Relaxed structures: P42/mnm ZnF2(100) on P42/ncm AuI(001)

4 cells of ZnF2(100) on 3 of AuI(001), with [001] along [110]; the film is strained by −3.1% and −3.4% in the plane and +4.7% along its normal. The learned potential PET-MAD placed the film on the substrate, for up to three pairs of terminations. DFT then relaxed up to 6 Å on each side of the interface, with the rest of the substrate held and the rest of the film rigid, and the same atoms of each slab alone.

The interface (18 Au, 64 F, 18 I and 32 Zn atoms), relaxed in r2SCAN+rVV10:
132
Lattice="4.2777 4.2777 0 -8.5554 4.2777 0 0 0 53.76" pbc="T T F"
I -4.277 2.143 6.74
I 0 2.143 6.74
I -4.277 6.42 6.74
Au 1.066 1.072 8.904
Au -5.343 3.21 8.905
Au -1.066 3.21 8.905
Au -3.211 5.349 8.904
Au 1.066 5.349 8.904
Au -5.343 7.488 8.905
I -6.416 4.278 11.065
I -2.139 4.278 11.065
I 2.139 4.278 11.065
I -4.278 2.139 13.772
I 0 2.139 13.772
I -4.278 6.417 13.772
Au -1.069 1.069 15.918
Au -3.208 3.208 15.918
Au 1.069 3.208 15.918
Au -5.347 5.347 15.918
Au -1.069 5.347 15.918
Au -3.208 7.486 15.918
I -6.416 4.278 18.065
I -2.139 4.278 18.065
I 2.139 4.278 18.065
I -0.01 2.148 20.808
I -4.31 2.169 20.778
I -4.232 6.369 20.79
Au -5.371 3.21 22.95
Au -7.486 5.335 22.94
Au 1.047 5.355 22.897
Au -5.333 7.462 22.898
Au -1.079 3.202 22.966
Au -3.204 5.321 22.978
I 2.107 4.239 25.013
I -2.162 4.224 25.139
I -6.464 4.256 25.105
F -0.955 1.454 27.879
F -4.193 4.682 27.9
F -2.024 6.802 27.883
F 1.108 3.663 27.965
Zn -2.627 5.26 28.848
Zn 0.574 2.057 28.866
Zn -4.761 3.119 28.859
Zn 2.716 4.202 28.868
F -2.884 3.383 29.643
F -6.096 6.594 29.634
F -8.241 4.459 29.657
F -0.758 5.53 29.663
F -0.261 2.887 30.476
F -5.606 3.963 30.459
F 1.885 5.036 30.475
F -3.467 6.103 30.454
Zn -2.074 2.57 31.3
Zn 0.07 4.703 31.294
Zn -5.277 5.774 31.285
Zn -3.138 7.911 31.294
F -3.848 2.204 32.174
F -1.707 4.343 32.175
F -7.051 5.412 32.171
F -4.916 7.548 32.171
F 0.97 3.804 32.848
F -4.376 4.872 32.842
F -2.239 7.012 32.846
F -1.17 1.665 32.851
Zn 0.597 2.038 33.737
Zn -4.75 3.107 33.737
Zn 2.735 4.177 33.737
Zn -2.612 5.246 33.737
F 0.168 0.331 34.705
F 2.307 2.47 34.705
F -3.041 3.539 34.705
F -0.902 5.678 34.705
F -0.367 3.004 35.22
F -5.714 4.073 35.22
F 1.772 5.143 35.22
F -3.575 6.212 35.22
Zn -2.077 2.571 36.189
Zn 0.062 4.71 36.189
Zn -5.285 5.779 36.189
Zn -3.146 7.918 36.189
F -3.785 2.137 37.16
F -1.647 4.276 37.16
F -6.994 5.345 37.16
F -4.855 7.484 37.16
F -1.112 1.603 37.67
F 1.026 3.742 37.67
F -4.321 4.812 37.67
F -2.182 6.95 37.67
Zn 0.597 2.038 38.641
Zn -4.75 3.107 38.641
Zn 2.735 4.177 38.641
Zn -2.612 5.246 38.641
F 0.168 0.331 39.609
F 2.307 2.47 39.609
F -3.041 3.539 39.609
F -0.902 5.678 39.609
F -0.367 3.004 40.124
F -5.714 4.073 40.124
F 1.772 5.143 40.124
F -3.575 6.212 40.124
Zn -2.077 2.571 41.092
Zn 0.062 4.71 41.092
Zn -5.285 5.779 41.092
Zn -3.146 7.918 41.092
F -3.833 2.189 41.993
F -1.695 4.328 41.993
F -7.042 5.397 41.993
F -4.903 7.536 41.993
F -1.161 1.659 42.647
F 0.978 3.798 42.647
F -4.369 4.868 42.647
F -2.23 7.006 42.647
Zn 0.607 2.031 43.543
Zn -4.74 3.1 43.543
Zn 2.746 4.17 43.543
Zn -2.601 5.239 43.543
F -2.944 3.442 44.397
F -8.291 4.511 44.397
F -0.805 5.581 44.397
F -6.152 6.65 44.397
F -0.239 2.874 45.16
F -5.586 3.943 45.16
F 1.9 5.013 45.16
F -3.447 6.082 45.16
Zn -2.091 2.588 45.999
Zn 0.048 4.727 45.999
Zn -5.299 5.797 45.999
Zn -3.16 7.936 45.999
F -3.613 1.972 46.989
F -1.474 4.111 46.989
F -6.821 5.18 46.989
F -4.682 7.319 46.989

The strained slab of P42/mnm ZnF2(100) alone (64 F and 32 Zn atoms), relaxed in r2SCAN+rVV10:
96
Lattice="4.2777 4.2777 0 -8.5554 4.2777 0 0 0 33.6" pbc="T T F"
F -0.946 1.446 7.226
F 1.193 3.585 7.226
F -4.154 4.655 7.226
F -2.015 6.793 7.226
Zn 0.576 2.063 8.216
Zn -4.771 3.132 8.216
Zn 2.715 4.201 8.216
Zn -2.632 5.271 8.216
F -2.918 3.417 9.055
F -8.265 4.486 9.055
F -0.779 5.555 9.055
F -6.126 6.625 9.055
F -0.277 2.914 9.818
F -5.624 3.984 9.818
F 1.862 5.053 9.818
F -3.485 6.123 9.818
Zn -2.073 2.573 10.672
Zn 0.066 4.712 10.672
Zn -5.281 5.782 10.672
Zn -3.142 7.92 10.672
F -3.841 2.201 11.567
F -1.702 4.34 11.567
F -7.049 5.41 11.567
F -4.91 7.548 11.567
F -1.166 1.662 12.218
F 0.973 3.801 12.218
F -4.374 4.87 12.218
F -2.235 7.009 12.218
Zn 0.592 2.043 13.122
Zn -4.755 3.112 13.122
Zn 2.731 4.181 13.122
Zn -2.616 5.251 13.122
F 0.163 0.335 14.09
F 2.302 2.474 14.09
F -3.045 3.544 14.09
F -0.906 5.683 14.09
F -0.371 3.008 14.605
F -5.718 4.078 14.605
F 1.768 5.147 14.605
F -3.579 6.217 14.605
Zn -2.081 2.576 15.574
Zn 0.058 4.715 15.574
Zn -5.289 5.784 15.574
Zn -3.15 7.923 15.574
F -3.79 2.142 16.545
F -1.651 4.28 16.545
F -6.998 5.35 16.545
F -4.859 7.489 16.545
F -1.117 1.608 17.055
F 1.022 3.747 17.055
F -4.325 4.816 17.055
F -2.186 6.955 17.055
Zn 0.592 2.043 18.026
Zn -4.755 3.112 18.026
Zn 2.731 4.181 18.026
Zn -2.616 5.251 18.026
F 0.163 0.335 18.994
F 2.302 2.474 18.994
F -3.045 3.544 18.994
F -0.906 5.683 18.994
F -0.371 3.008 19.509
F -5.718 4.078 19.509
F 1.768 5.147 19.509
F -3.579 6.217 19.509
Zn -2.081 2.576 20.477
Zn 0.058 4.715 20.477
Zn -5.289 5.784 20.477
Zn -3.15 7.923 20.477
F -3.838 2.194 21.378
F -1.699 4.333 21.378
F -7.046 5.402 21.378
F -4.907 7.541 21.378
F -1.165 1.664 22.032
F 0.974 3.803 22.032
F -4.373 4.872 22.032
F -2.234 7.011 22.032
Zn 0.603 2.036 22.928
Zn -4.744 3.105 22.928
Zn 2.742 4.174 22.928
Zn -2.605 5.244 22.928
F -2.948 3.446 23.782
F -8.296 4.516 23.782
F -0.81 5.585 23.782
F -6.157 6.655 23.782
F -0.243 2.879 24.545
F -5.59 3.948 24.545
F 1.896 5.017 24.545
F -3.451 6.087 24.545
Zn -2.095 2.593 25.384
Zn 0.044 4.732 25.384
Zn -5.303 5.801 25.384
Zn -3.164 7.94 25.384
F -3.617 1.977 26.375
F -1.478 4.116 26.375
F -6.825 5.185 26.375
F -4.686 7.324 26.375
